Relaxed structures: GeH on SnSe2

In the stack, the two sheets are strained by up to about 3% to share a cell.

The stack (Ge24H24Se26Sn13), relaxed in r2SCAN+rVV10:
87
Lattice="13.8125 0 0 -6.9063 11.962 0 0 0 23.6959" pbc="T T F"
Se 11.687 0.614 7.002
Se 1.594 1.533 7.002
Se 5.312 2.455 7.003
Se 9.029 3.375 7.003
Se -1.064 4.294 7.002
Se 2.656 5.213 7.003
Se 6.374 6.134 7.003
Se -3.721 7.054 7.003
Se -0.001 7.974 7.007
Se 3.718 8.894 7.003
Se 7.435 9.814 7.003
Se -2.658 10.735 7.003
Se 1.062 11.656 7.003
Sn -0.001 -0.001 8.574
Sn 3.718 0.921 8.577
Sn 7.436 1.841 8.577
Sn 11.154 2.76 8.575
Sn 1.062 3.681 8.575
Sn 4.781 4.6 8.578
Sn 8.498 5.521 8.577
Sn -1.595 6.44 8.578
Sn 2.125 7.362 8.579
Sn 5.843 8.28 8.577
Sn -4.252 9.201 8.578
Sn -0.533 10.122 8.579
Sn 3.187 11.041 8.576
Se -0.529 2.146 10.147
Se 5.843 0.306 10.16
Se 9.562 1.234 10.155
Se 3.19 3.061 10.157
Se 6.906 3.988 10.163
Se 10.627 4.91 10.157
Se 0.535 5.826 10.158
Se 4.248 6.746 10.161
Se 7.964 7.667 10.16
Se -2.126 8.587 10.161
Se 1.591 9.511 10.16
Se 5.306 10.431 10.152
Se -4.786 11.343 10.153
H 2.613 0.173 12.881
H 9.517 0.167 12.88
H -0.844 2.164 12.886
H 6.064 2.164 12.876
H 2.61 4.16 12.879
H 9.515 4.156 12.878
H -0.844 6.151 12.878
H 6.065 6.151 12.875
H -4.294 8.145 12.877
H 2.612 8.144 12.876
H -0.842 10.138 12.876
H 6.067 10.137 12.882
Ge 2.615 0.172 14.415
Ge 9.521 0.169 14.414
Ge -0.84 2.164 14.418
Ge 6.067 2.165 14.412
Ge 2.614 4.159 14.413
Ge 9.519 4.157 14.413
Ge -0.84 6.152 14.413
Ge 6.068 6.151 14.411
Ge -4.291 8.145 14.412
Ge 2.615 8.145 14.412
Ge -0.839 10.139 14.411
Ge 6.07 10.138 14.416
Ge 0.313 0.171 15.164
Ge 7.219 0.17 15.163
Ge 3.766 2.165 15.163
Ge 10.672 2.164 15.164
Ge 0.313 4.158 15.164
Ge 7.219 4.158 15.163
Ge -3.14 6.151 15.163
Ge 3.766 6.151 15.163
Ge 0.313 8.145 15.162
Ge 7.22 8.145 15.163
Ge -3.14 10.139 15.163
Ge 3.767 10.139 15.163
H 0.31 0.17 16.7
H 7.215 0.17 16.699
H 3.763 2.165 16.699
H 10.667 2.163 16.7
H 0.309 4.158 16.7
H 7.215 4.157 16.699
H -3.145 6.151 16.699
H 3.763 6.151 16.699
H 0.309 8.145 16.699
H 7.216 8.144 16.699
H -3.144 10.138 16.699
H 3.762 10.137 16.699
